Relaxed structures from a DFT study of these cases:
- tetrakis(dimethylamido)hafnium adsorbed on a full inhibitor layer of bis(dimethylamino)dimethylsilane (bound by SiMe2(NMe2)2 + 2 H* → SiC4H13N* + C2H7N; 2.0 per nm²) on amorphous WO3 with 4.1 OH per nm² (a model of tungsten's native oxide)
- the reaction [C4H12NSi]H* + Hf(NMe2)4 → [C4H12NSi]Hf(NMe2)3* + HNMe2 (Hf(NMe2)4 = tetrakis(dimethylamido)hafnium) at a full inhibitor layer of bis(dimethylamino)dimethylsilane (bound by SiMe2(NMe2)2 + 2 H* → SiC4H13N* + C2H7N; 2.0 per nm²) on amorphous WO3 with 4.1 OH per nm² (a model of tungsten's native oxide)
- tetrakis(dimethylamido)hafnium adsorbed on a full inhibitor layer of bis(dimethylamino)dimethylsilane (bound by SiMe2(NMe2)2 + 2 H* → SiC4H13N* + C2H7N; 2.0 per nm²), less one molecule per cell, on amorphous WO3 with 4.1 OH per nm² (a model of tungsten's native oxide)
- the reaction [C4H12NSi]H* + Hf(NMe2)4 → [C4H12NSi]Hf(NMe2)3* + HNMe2 (Hf(NMe2)4 = tetrakis(dimethylamido)hafnium) at a full inhibitor layer of bis(dimethylamino)dimethylsilane (bound by SiMe2(NMe2)2 + 2 H* → SiC4H13N* + C2H7N; 2.0 per nm²), less one molecule per cell, on amorphous WO3 with 4.1 OH per nm² (a model of tungsten's native oxide)
- the reaction O-H* + Hf(NMe2)4 → O-Hf(NMe2)3* + HNMe2 (Hf(NMe2)4 = tetrakis(dimethylamido)hafnium) at a full inhibitor layer of bis(dimethylamino)dimethylsilane (bound by SiMe2(NMe2)2 + 2 H* → SiC4H13N* + C2H7N; 2.0 per nm²), less one molecule per cell, on amorphous WO3 with 4.1 OH per nm² (a model of tungsten's native oxide)

They can include metastable forms and reference structures, such as a clean host or a free molecule. Learned potentials proposed many of the starting structures, and made any amorphous part.

A slab (C12H39N3O75Si3W24), relaxed in r2SCAN+rVV10 with the first 41 atoms held:
156
Lattice="13 0 0 -6.5 11.2583 0 0 0 27.5" pbc="T T F"
O 9.265 6.312 6
O 4.03 7.802 6.834
O 5.083 1.396 6.901
O 6.802 7.093 6.995
W 8.525 6.497 7.505
O 9.619 2.319 7.848
W 5.19 7.299 7.954
O -4.59 11.031 8.09
O 8.461 4.839 8.161
O -3.351 7.589 8.39
W 5.209 1.922 8.495
O -0.436 8.037 8.541
O 4.078 3.421 8.591
O 6.772 2.964 8.651
O 0 2.267 8.779
O 4.562 5.848 8.786
O 1.914 5.646 9.039
W 8.707 3.062 9.056
O 5.324 8.605 9.173
O 6.236 0.538 9.312
O -2.498 9.727 9.434
O 3.776 1.086 9.534
O 7.17 6.813 9.628
W -1.751 8.041 9.59
W 3.143 4.679 9.686
W -3.952 10.958 9.659
O -5.116 9.355 10.006
O -2.032 6.262 10.066
O 8.383 1.628 10.191
O 9.856 3.882 10.182
O 2.038 3.284 10.321
W 0.402 2.379 10.407
O 1.269 0.734 10.642
W 6.707 8.163 10.662
O -0.513 4.042 10.75
W 7.045 0.512 11.014
O 11.819 1.503 11.228
O 2.555 7.682 11.188
O 1.342 10.29 11.179
O 3.686 5.254 11.291
O -0.996 8.367 11.286
O 5.682 9.841 11.311
W -1.925 4.96 11.423
O 5.264 7.312 11.627
O 5.414 0.146 11.781
O -3.495 10.379 11.794
O 9.179 5.708 12.012
O 7.731 7.908 12.216
W 5.123 11.24 12.221
W 3.572 7.042 12.388
O 3.308 1.686 12.502
O 7.271 1.691 12.526
O -1.042 6.085 12.454
O 3.462 11.006 12.709
O 0.623 2.766 12.796
O 10.549 3.723 12.766
W 3.893 0.15 12.926
W 8.746 6.796 13.346
O -2.755 7.727 13.314
W -0.75 8.228 13.283
O 1.008 8.909 13.282
O 2.248 6.044 13.446
O 3.576 8.461 13.58
O 6.125 11.218 13.674
O -1.451 9.762 13.83
O 4.556 5.828 13.996
O 5.305 1.048 14.235
O 7.159 6.112 14.156
W 6.867 1.901 14.331
O 6.255 3.586 14.304
O 2.71 3.387 14.385
W 2.322 9.775 14.37
O 7.933 0.097 14.503
O 8.696 2.803 14.548
W 0.798 3.198 14.485
O -3.766 11.056 14.507
W 10.233 3.699 14.638
O 9.636 5.428 14.558
O 10.984 1.799 14.741
O -0.847 4.059 14.697
O -0.541 7.333 14.746
W 3.007 5.18 14.957
O -4.63 8.257 14.971
O 3.988 10.477 15.306
W 6.086 5.282 15.442
O 0.506 1.75 15.495
W 11.775 0.458 15.649
O 1.239 4.81 15.579
W -4.591 9.897 15.625
O 1.824 9.014 15.809
O 4.476 4.416 16.002
H -0.87 5.824 16.09
O 6.733 10.397 16.104
H -0.26 10.474 16.063
O 6.903 1.823 16.255
O 2.993 6.508 16.295
H -2.124 7.68 16.282
O 5.565 6.814 16.456
O 10.382 3.741 16.572
O 7.27 4.724 16.554
H -3.234 6.379 16.743
C -2.33 6.917 17.026
H -1.412 9.512 17.017
N -1.171 5.978 17.07
H 0.298 7.481 17.126
O -3.657 9.851 17.076
C -0.572 10.197 17.066
H 4.732 0.57 17.251
O 11.457 0.865 17.285
H 4.044 9.468 17.33
Si 4.178 6.976 17.359
H 0.594 3.44 17.533
H 0.265 9.753 17.598
H 2.208 11.04 17.639
H 0.839 5.914 17.711
C 0.009 6.614 17.719
N 5.494 0.165 17.8
Si 6.894 1.433 17.797
Si -1.711 4.343 17.767
H 6.719 8.51 17.761
H -2.456 7.361 18.011
C 3.767 8.656 17.998
H 2.682 8.691 18.121
C -0.182 3.46 18.297
C 8.408 0.552 18.352
H 9.232 1.27 18.386
H 7.626 6.532 18.448
H 3.905 4.778 18.476
H -0.433 2.432 18.558
H 5.335 3.148 18.61
H -0.257 6.9 18.738
H 7.007 3.631 18.776
C 4.162 5.787 18.795
N 6.737 8.381 18.765
C 6.323 2.789 18.903
H 9.241 5.098 18.919
H 4.25 8.803 18.962
H -2.341 10.344 19.019
H 6.213 10.382 19.045
C 7.72 7.386 19.123
H -4.244 7.761 19.076
C -1.546 11.078 19.14
H 0.222 3.959 19.183
C 10.208 4.703 19.228
H 8.319 0.1 19.342
H 5.132 5.764 19.297
H -5.059 10.063 19.306
C 6.925 9.653 19.434
H 3.42 6.119 19.527
H 4.564 0.715 19.619
H -0.737 10.664 19.741
H 10.034 3.767 19.767
H -2.333 5.401 19.932
H 6.307 2.505 19.957
H 7.544 7.038 20.148
H 6.744 9.53 20.507

A slab (C16H52HfN6O75Si2W24), relaxed in r2SCAN+rVV10 with the first 41 atoms held:
176
Lattice="13 0 0 -6.5 11.2583 0 0 0 32.5" pbc="T T F"
O 9.265 6.312 6
O 4.03 7.802 6.834
O 5.083 1.396 6.901
O 6.802 7.093 6.996
W 8.525 6.497 7.505
O 9.619 2.319 7.848
W 5.19 7.299 7.954
O -4.59 11.031 8.09
O 8.461 4.839 8.161
O -3.351 7.589 8.39
W 5.209 1.922 8.495
O -0.436 8.037 8.541
O 4.078 3.421 8.591
O 6.772 2.964 8.651
O 0 2.267 8.779
O 4.562 5.848 8.786
O 1.914 5.646 9.039
W 8.707 3.062 9.056
O 5.324 8.605 9.173
O 6.236 0.538 9.312
O -2.498 9.727 9.434
O 3.776 1.086 9.534
O 7.17 6.813 9.628
W -1.751 8.041 9.59
W 3.143 4.679 9.686
W -3.952 10.958 9.659
O -5.116 9.355 10.006
O -2.032 6.262 10.066
O 8.383 1.628 10.191
O 9.856 3.882 10.182
O 2.038 3.284 10.321
W 0.402 2.379 10.408
O 1.269 0.734 10.642
W 6.707 8.163 10.662
O -0.513 4.042 10.75
W 7.045 0.512 11.014
O 11.819 1.503 11.228
O 2.555 7.682 11.188
O 1.342 10.29 11.179
O 3.686 5.254 11.291
O -0.996 8.367 11.286
W -1.939 4.95 11.438
O 5.733 9.834 11.413
O 5.272 7.293 11.618
O 5.397 0.136 11.767
O -3.5 10.388 11.782
O 9.217 5.704 11.988
O 7.736 7.896 12.198
W 5.09 11.256 12.237
O -1.02 6.082 12.441
W 3.586 7.051 12.368
O 7.219 1.719 12.497
O 3.273 1.682 12.606
O 3.425 10.989 12.685
O 10.585 3.738 12.827
W 3.895 0.134 12.939
O 0.634 2.773 12.9
W 8.739 6.78 13.331
O -2.729 7.706 13.299
W -0.777 8.162 13.264
O 1.011 8.835 13.257
O 2.302 6.028 13.426
O 3.599 8.465 13.566
O 12.467 0.14 13.753
O -1.432 9.701 13.822
O 4.582 5.823 14.007
O 7.237 5.909 14.009
O 5.296 0.957 14.224
W 6.802 1.926 14.322
W 2.277 9.754 14.317
O 7.939 0.051 14.391
O 6.071 3.505 14.386
O 8.605 2.904 14.458
O -3.779 10.984 14.502
W 0.713 3.214 14.574
O 9.68 5.496 14.575
W 10.149 3.737 14.704
O -0.481 7.223 14.728
O 2.591 3.482 14.787
O -0.917 4.034 14.81
O -4.67 8.194 14.893
W 3.082 5.332 15.023
O 10.819 1.856 15.126
H 0.471 5.836 15.106
O 3.935 10.478 15.324
O 1.063 5.094 15.407
W 6.134 5.528 15.511
O 0.393 1.782 15.597
W -4.658 9.83 15.586
W 11.68 0.42 15.799
O 1.781 9.005 15.802
O 6.676 10.387 16.015
H 4.224 1.385 16.071
O 5.987 7.114 16.142
H 2.327 7.599 16.056
O 7.032 1.657 16.193
O 4.446 4.714 16.175
H -1.221 6.153 16.156
O 2.838 6.737 16.17
H -2.253 8.094 16.483
O 10.163 3.953 16.625
O 7.18 4.732 16.641
H -3.477 6.822 16.733
H 3.018 2.339 16.944
C 3.884 1.693 17.057
H 5.121 3.292 17.136
N -1.471 6.277 17.15
C -2.57 7.279 17.126
H 4.348 8.577 17.088
O -3.787 9.794 17.061
H -0.048 7.823 17.302
H -1.011 10.587 17.296
O 11.461 0.563 17.531
H 0.239 3.745 17.516
H 3.631 0.822 17.655
Si 6.574 1.49 17.717
N 4.973 2.458 17.73
H 0.582 6.209 17.68
Si -2.029 4.639 17.842
C -0.268 6.876 17.795
H 3.376 9.819 17.887
H 1.117 0.464 18.092
H -2.74 7.653 18.132
C 3.972 8.915 18.06
H 0.561 10.409 18.076
C -0.365 10.991 18.081
C -0.479 3.792 18.335
H 7.875 3.358 18.431
H 6.312 7.594 18.389
H 3.285 8.131 18.427
H 1.63 2.062 18.647
H -0.672 2.768 18.674
H 8.673 1.833 18.897
C 7.715 2.364 18.852
H 3.608 3.524 18.93
H -0.48 7.043 18.851
C 1.367 1.046 18.982
H 8.927 5.466 18.953
N 5.033 9.161 19.008
H -0.854 10.846 19.047
C 4.541 2.974 19.053
H -0.008 4.326 19.165
C 9.89 5.065 19.277
C 5.804 7.971 19.285
H 2.284 0.605 19.418
H 5.306 3.64 19.444
H 5.154 7.156 19.649
H 4.378 2.14 19.735
N 0.286 1.064 19.923
H 7.338 2.45 19.872
H 9.703 4.167 19.87
H -2.627 5.794 19.933
Hf 5.177 11.007 19.872
H 2.213 9.993 19.993
H 6.548 8.175 20.058
H 7.761 0.162 20.439
N 9.861 0.388 20.593
C 2.165 10.842 20.68
H 0.743 2.922 20.831
C 0.641 1.852 21.079
H 8.973 2.119 21.439
H -5.098 10.54 21.378
H 1.608 1.537 21.507
H 10.736 2.083 21.478
C 9.843 1.458 21.568
N 5.849 10.214 21.656
H 2.014 10.441 21.697
H -0.104 1.752 21.87
H 7.503 8.962 22.073
C -5.778 10.029 22.06
H 3.934 9.55 22.212
H 5.215 8.353 22.449
C 4.978 9.43 22.502
H 9.808 1.072 22.6
H -5.594 10.409 23.08
H 5.069 9.722 23.561

A slab (C16H52HfN6O75Si2W24), relaxed in r2SCAN+rVV10 with the first 41 atoms held:
176
Lattice="13 0 0 -6.5 11.2583 0 0 0 32.5" pbc="T T F"
O 9.265 6.312 6
O 4.03 7.802 6.834
O 5.083 1.396 6.901
O 6.802 7.093 6.996
W 8.525 6.497 7.505
O 9.619 2.319 7.848
W 5.19 7.299 7.954
O -4.59 11.031 8.09
O 8.461 4.839 8.161
O -3.351 7.589 8.39
W 5.209 1.922 8.495
O -0.436 8.037 8.541
O 4.078 3.421 8.591
O 6.772 2.964 8.651
O 0 2.267 8.779
O 4.562 5.848 8.786
O 1.914 5.646 9.039
W 8.707 3.062 9.056
O 5.324 8.605 9.173
O 6.236 0.538 9.312
O -2.498 9.727 9.434
O 3.776 1.086 9.534
O 7.17 6.813 9.628
W -1.751 8.041 9.59
W 3.143 4.679 9.686
W -3.952 10.958 9.659
O -5.116 9.355 10.006
O -2.032 6.262 10.066
O 8.383 1.628 10.191
O 9.856 3.882 10.182
O 2.038 3.284 10.321
W 0.402 2.379 10.408
O 1.269 0.734 10.642
W 6.707 8.163 10.662
O -0.513 4.042 10.75
W 7.045 0.512 11.014
O 11.819 1.503 11.228
O 2.555 7.682 11.188
O 1.342 10.29 11.179
O 3.686 5.254 11.291
O -0.996 8.367 11.286
O 5.674 9.835 11.306
W -1.938 4.954 11.413
O 5.295 7.278 11.639
O 5.384 0.152 11.746
O -3.504 10.371 11.756
O 9.205 5.742 11.969
O 7.74 7.921 12.217
W 5.113 11.235 12.208
W 3.579 7.026 12.366
O -1.038 6.08 12.457
O 7.219 1.671 12.56
O 3.267 1.647 12.675
O 10.481 3.717 12.731
O 3.446 10.983 12.701
O 0.742 2.825 12.793
W 3.897 0.086 12.928
W 8.735 6.781 13.333
W -0.746 8.146 13.265
O 1.036 8.845 13.26
O -2.743 7.695 13.371
O 2.391 6.118 13.536
O 3.662 8.49 13.522
O 6.124 11.242 13.643
O -1.418 9.699 13.766
O 7.17 5.926 14.005
O 4.61 5.612 14.143
O 5.316 0.899 14.221
W 2.358 9.764 14.264
O 7.976 0.054 14.427
W 6.843 1.801 14.408
W 0.758 3.279 14.47
O 9.61 5.409 14.539
O -3.776 10.851 14.473
O 8.622 2.789 14.574
O 6.128 3.414 14.568
W 10.178 3.673 14.611
O -0.906 4.033 14.617
O 10.926 1.786 14.675
O -0.47 7.268 14.748
O 2.614 3.528 14.845
H 0.395 5.917 14.994
O 8.24 8.115 14.952
O 1.025 5.173 15.225
W 3.073 5.359 15.223
O 3.994 10.479 15.285
O 0.429 1.815 15.447
W 6.21 5.339 15.495
W 11.741 0.484 15.637
W -4.68 9.767 15.601
O 1.893 9.019 15.763
H -1.141 9.982 15.902
H 4.085 2.23 16.027
O 3.303 7.057 16.02
H 2.694 7.869 16.037
O 6.698 10.438 16.053
H 3.926 0.469 16.153
O 6.884 1.437 16.353
O 4.561 4.688 16.369
O 5.882 6.843 16.398
O 10.397 3.74 16.504
O 7.427 4.656 16.552
H -2.685 6.347 16.563
C 3.788 1.407 16.668
H 2.744 1.518 16.949
C -0.754 10.038 16.918
H 0.145 9.418 16.953
O -3.771 9.716 17.055
O 11.408 0.949 17.254
H 1.381 3.393 17.307
H 0.272 5.561 17.288
H 1.227 7.051 17.31
N 2.377 5.27 17.438
Si 6.237 0.457 17.464
H 7.325 8.034 17.545
H 4.523 9.08 17.524
C -2.776 6.573 17.623
H -1.493 9.61 17.598
C 1.164 6.04 17.709
H 8.545 5.39 17.788
H -3.293 7.522 17.757
H 2.946 9.772 17.833
N 4.652 1.397 17.89
H 3.074 3.373 17.876
C 2.141 3.922 17.905
Hf 4.45 6.428 18.009
H 4.902 2.369 18.098
H 8.076 2.68 18.078
Si 10.214 3.804 18.094
H -1.783 6.629 18.07
N 9.449 5.488 18.297
C 3.765 9.212 18.307
H 6.592 9.315 18.529
H 9.408 1.623 18.567
C 7.026 8.299 18.558
C 8.97 2.614 18.697
H -0.66 2.918 18.792
H 6.538 4.351 18.847
H 1.021 6.119 18.793
N 3.32 7.94 18.836
H -2.886 11.087 18.831
H 1.774 3.917 18.937
H -0.627 4.668 19.025
H 1.577 11.186 19.013
C 7.05 0.275 19.121
C 3.914 0.849 19.061
C -1.249 3.781 19.112
N 6.131 7.298 19.079
H 4.213 9.853 19.083
H 3.025 1.455 19.23
H 7.943 8.403 19.166
N 4.604 4.906 19.437
H 1.373 8.515 19.439
H 0.007 10.742 19.647
H 7.054 1.168 19.741
H 8.712 2.739 19.749
C 5.867 4.273 19.706
C 9.187 5.815 19.721
H 8.499 6.652 19.779
C 2.322 8.122 19.847
H 4.55 0.877 19.942
H 5.744 3.197 19.943
H -1.508 3.633 20.164
H 8.733 4.959 20.216
H -2.866 6.058 20.202
H 2.737 5.19 20.351
H 2.096 7.187 20.363
C 3.688 4.685 20.526
C 5.93 7.547 20.488
H 6.386 4.712 20.579
H 2.659 8.842 20.612
H 3.467 3.613 20.68
H 5.483 8.539 20.678
H 5.266 6.803 20.929
H 6.882 7.53 21.052
H 4.085 5.059 21.487

A slab (C16H52HfN6O75Si2W24), relaxed in r2SCAN+rVV10 with the first 41 atoms held:
176
Lattice="13 0 0 -6.5 11.2583 0 0 0 32.5" pbc="T T F"
O 9.265 6.312 6
O 4.03 7.802 6.834
O 5.083 1.396 6.901
O 6.802 7.093 6.996
W 8.525 6.497 7.505
O 9.619 2.319 7.848
W 5.19 7.299 7.954
O -4.59 11.031 8.09
O 8.461 4.839 8.161
O -3.351 7.589 8.39
W 5.209 1.922 8.495
O -0.436 8.037 8.541
O 4.078 3.421 8.591
O 6.772 2.964 8.651
O 0 2.267 8.779
O 4.562 5.848 8.786
O 1.914 5.646 9.039
W 8.707 3.062 9.056
O 5.324 8.605 9.173
O 6.236 0.538 9.312
O -2.498 9.727 9.434
O 3.776 1.086 9.534
O 7.17 6.813 9.628
W -1.751 8.041 9.59
W 3.143 4.679 9.686
W -3.952 10.958 9.659
O -5.116 9.355 10.006
O -2.032 6.262 10.066
O 8.383 1.628 10.191
O 9.856 3.882 10.182
O 2.038 3.284 10.321
W 0.402 2.379 10.408
O 1.269 0.734 10.642
W 6.707 8.163 10.662
O -0.513 4.042 10.75
W 7.045 0.512 11.014
O 11.819 1.503 11.228
O 2.555 7.682 11.188
O 1.342 10.29 11.179
O 3.686 5.254 11.291
O -0.996 8.367 11.286
O 5.688 9.834 11.33
W -1.935 4.958 11.424
O 5.275 7.291 11.623
O 5.395 0.138 11.766
O -3.502 10.383 11.78
O 9.213 5.711 11.993
O 7.737 7.891 12.2
W 5.11 11.237 12.222
O -1.023 6.082 12.444
W 3.585 7.05 12.367
O 7.218 1.699 12.518
O 3.275 1.678 12.599
O 3.452 10.973 12.709
O 0.677 2.795 12.837
O 10.558 3.723 12.775
W 3.891 0.129 12.938
W 8.735 6.777 13.341
W -0.76 8.163 13.274
O 1.013 8.831 13.27
O 2.33 6.018 13.438
O -2.733 7.689 13.351
O 3.593 8.456 13.568
O 6.093 11.248 13.681
O -1.434 9.699 13.81
O 4.61 5.841 14.051
O 7.242 5.924 14.064
O 5.275 0.957 14.238
W 6.79 1.911 14.341
W 2.296 9.757 14.346
O 7.93 0.04 14.427
O 6.087 3.504 14.388
O 8.61 2.849 14.502
W 0.741 3.243 14.511
O -3.787 10.985 14.502
W 10.169 3.681 14.641
O 9.674 5.434 14.571
O 10.915 1.796 14.739
O -0.885 4.063 14.732
O -0.485 7.23 14.746
O 2.62 3.495 14.778
O -4.726 8.223 14.88
W 3.116 5.336 15.045
H 0.503 5.858 15.103
O 3.941 10.457 15.323
O 1.091 5.112 15.4
O 0.43 1.795 15.502
W 6.16 5.502 15.569
W -4.679 9.846 15.591
W 11.701 0.451 15.674
O 1.793 8.98 15.812
H -1.23 6.071 16.138
H 2.37 7.589 16.096
O 6.68 10.447 16.097
H 4.004 1.278 16.193
O 6.959 1.657 16.231
O 4.468 4.674 16.204
O 2.879 6.728 16.218
O 6.001 7.056 16.273
H -2.533 7.825 16.517
O 10.312 3.749 16.567
O 7.23 4.683 16.66
H -3.565 6.407 16.841
O -3.756 9.748 17.033
H 2.843 2.247 17.121
N -1.478 6.125 17.139
C 3.724 1.61 17.191
H 4.957 3.221 17.155
C -2.701 6.979 17.176
O 11.359 0.913 17.287
H -0.234 7.816 17.328
H -1.074 10.509 17.315
H 0.602 3.942 17.444
H 0.576 6.274 17.649
H 3.68 9.224 17.621
Si 6.469 1.444 17.736
H 3.514 0.752 17.827
N 4.849 2.396 17.778
Si -1.821 4.402 17.763
C -0.343 6.837 17.793
H 0.508 10.379 18.087
C -0.435 10.936 18.091
H -0.267 2.572 18.155
C -0.174 3.658 18.153
H -2.853 7.338 18.191
H 4.34 7.767 18.362
H 1.169 0.412 18.575
H 6.751 7.853 18.608
C 3.722 8.646 18.554
H 7.616 3.337 18.729
H 8.6 1.878 18.754
H 2.696 8.298 18.764
C 7.594 2.266 18.936
H 6.554 6.127 18.856
H -0.561 6.947 18.855
H 9.912 0.004 18.999
H 3.541 3.491 19.016
C 4.472 2.931 19.111
H 0.14 3.981 19.15
H 9.163 4.968 19.064
H -0.916 10.788 19.061
H 8.12 6.898 19.181
C 10.172 4.628 19.294
C 7.031 7.025 19.275
H -0.322 0.658 19.478
H 5.257 3.59 19.474
H -3.643 10.069 19.484
C 0.741 0.431 19.591
N 4.247 9.435 19.648
H 4.326 2.103 19.804
H 10.097 3.674 19.821
C 3.445 10.616 19.887
H 7.34 2.087 19.982
H -2.362 5.343 19.977
H 1.214 1.27 20.133
H 2.407 10.355 20.158
N -5.57 10.435 20.281
C -4.168 10.123 20.45
N 6.636 7.284 20.646
H 3.853 11.209 20.716
Hf 5.906 9.166 20.788
H -4.044 9.157 20.95
H -3.656 10.882 21.068
H 6.488 5.263 21.236
C 6.973 6.208 21.536
H 8.058 6.011 21.551
H 3.449 8.858 22.479
H 6.656 6.44 22.554
N 5.423 9.53 22.736
C 4.094 9.282 23.255
H -5.724 10.316 23.319
H 3.617 10.208 23.615
C 6.285 10.121 23.735
H 4.11 8.578 24.1
H 5.884 11.078 24.106
H 6.407 9.463 24.609

A slab (C8H28N2O75Si2W24), relaxed in r2SCAN+rVV10 with the first 41 atoms held:
139
Lattice="13 0 0 -6.5 11.2583 0 0 0 27.5" pbc="T T F"
O 9.265 6.312 6
O 4.03 7.802 6.834
O 5.083 1.396 6.901
O 6.802 7.093 6.995
W 8.525 6.497 7.505
O 9.619 2.319 7.848
W 5.19 7.299 7.954
O -4.59 11.031 8.09
O 8.461 4.839 8.161
O -3.351 7.589 8.39
W 5.209 1.922 8.495
O -0.436 8.037 8.541
O 4.078 3.421 8.591
O 6.772 2.964 8.651
O 0 2.267 8.779
O 4.562 5.848 8.786
O 1.914 5.646 9.039
W 8.707 3.062 9.056
O 5.324 8.605 9.173
O 6.236 0.538 9.312
O -2.498 9.727 9.434
O 3.776 1.086 9.534
O 7.17 6.813 9.628
W -1.751 8.041 9.59
W 3.143 4.679 9.686
W -3.952 10.958 9.659
O -5.116 9.355 10.006
O -2.032 6.262 10.066
O 8.383 1.628 10.191
O 9.856 3.882 10.182
O 2.038 3.284 10.321
W 0.402 2.379 10.407
O 1.269 0.734 10.642
W 6.707 8.163 10.662
O -0.513 4.042 10.75
W 7.045 0.512 11.014
O 11.819 1.503 11.228
O 2.555 7.682 11.188
O 1.342 10.29 11.179
O 3.686 5.254 11.291
O -0.996 8.367 11.286
O 5.693 9.831 11.338
W -1.935 4.958 11.425
O 5.273 7.289 11.621
O 5.397 0.135 11.768
O -3.503 10.386 11.782
O 9.21 5.707 11.997
O 7.731 7.885 12.203
W 5.109 11.238 12.221
O -1.022 6.082 12.445
W 3.585 7.051 12.368
O 7.206 1.717 12.503
O 3.278 1.682 12.597
O 3.451 10.976 12.706
O 0.673 2.807 12.85
O 10.568 3.723 12.776
W 3.892 0.133 12.939
W 8.735 6.776 13.345
O -2.736 7.693 13.342
W -0.763 8.163 13.276
O 1.012 8.824 13.275
O 2.335 6.018 13.447
O 3.592 8.461 13.562
O 12.586 0.012 13.683
O -1.435 9.701 13.812
O 4.615 5.862 14.076
O 7.247 5.931 14.09
O 5.276 0.961 14.242
W 6.787 1.923 14.325
W 2.296 9.761 14.34
O 7.927 0.042 14.397
O 6.074 3.509 14.39
O 8.604 2.865 14.471
W 0.739 3.254 14.525
O -3.782 10.993 14.506
W 10.167 3.682 14.639
O 9.683 5.441 14.569
O -0.493 7.232 14.748
O 10.905 1.808 14.769
O 2.618 3.507 14.789
O -0.891 4.071 14.751
O -4.71 8.231 14.885
W 3.117 5.349 15.061
H 0.5 5.862 15.13
O 3.939 10.47 15.315
O 1.089 5.118 15.425
O 0.427 1.809 15.519
W 6.162 5.507 15.596
W -4.674 9.855 15.596
W 11.698 0.453 15.689
O 1.798 8.993 15.815
H -1.267 6.056 16.131
H 2.383 7.61 16.107
O 6.679 10.45 16.081
H 3.954 1.273 16.216
O 7.002 1.653 16.206
O 4.463 4.682 16.221
O 2.879 6.741 16.233
O 6.035 7.049 16.327
H -2.516 7.86 16.488
O 10.264 3.754 16.57
O 7.213 4.649 16.678
H -3.59 6.468 16.783
O -3.761 9.773 17.045
H 2.866 2.323 17.139
H 5.014 3.198 17.089
N -1.521 6.134 17.13
C -2.722 7.018 17.141
C 3.717 1.646 17.211
H -1.145 10.512 17.155
O 11.359 0.885 17.309
H -0.24 7.796 17.303
H 0.475 3.839 17.5
Si 6.476 1.385 17.686
N 4.891 2.399 17.742
H 0.53 6.24 17.653
Si -1.917 4.433 17.78
C -0.375 6.827 17.782
H 3.485 0.814 17.873
H 0.429 10.293 17.919
C -0.495 10.879 17.953
C -0.302 3.664 18.244
H -2.892 7.377 18.153
H -0.442 2.586 18.348
H 7.756 3.162 18.705
H 8.599 1.616 18.786
H -0.598 6.957 18.841
C 7.628 2.102 18.927
H -0.986 10.695 18.912
H 3.661 3.59 18.965
H 9.033 5.098 18.974
C 4.578 3.009 19.057
H 0.042 4.069 19.199
C 10.019 4.729 19.262
H 5.394 3.666 19.351
H 4.442 2.224 19.8
H 9.889 3.793 19.807
H -2.52 5.446 19.946
H 7.322 1.968 19.966
